Relaxed point defects in HfMgSe3 (Fddd)

Each is one defect in a periodic cell, named by the atoms that it adds and removes. Nearby atoms may have rearranged, and its site needn't be the most stable one. Unless it was free, the lattice is the bulk crystal's, which may come from another functional.

One interstitial Li atom (Hf4LiMg4Se12), relaxed in r2SCAN+rVV10 with the lattice free:
21
Lattice="-5.4402 0.0016 11.3257 -0.0011 3.8433 11.3257 0 0 -22.6513" pbc="T T T"
Mg -2.719 1.919 -11.287
Se -2.764 0.01 -9.386
Hf -2.719 1.919 -7.461
Se -0.029 1.921 -7.49
Se -2.728 0.033 -5.606
Se -2.71 3.804 -5.606
Se -5.399 1.914 -3.686
Hf -2.719 1.919 -3.705
Se -0.039 1.924 -3.686
Se -2.772 3.841 -1.852
Mg -2.719 1.919 -0.015
Se -0.001 1.884 0.061
Se -5.437 1.954 0.061
Hf -5.44 3.841 1.957
Mg -5.44 3.841 5.751
Se -2.667 3.84 9.474
Li -5.44 3.841 13.266
Se -2.674 3.827 13.265
Se -5.409 1.917 15.161
Mg -5.44 3.841 17.127
Hf -5.44 3.841 20.775
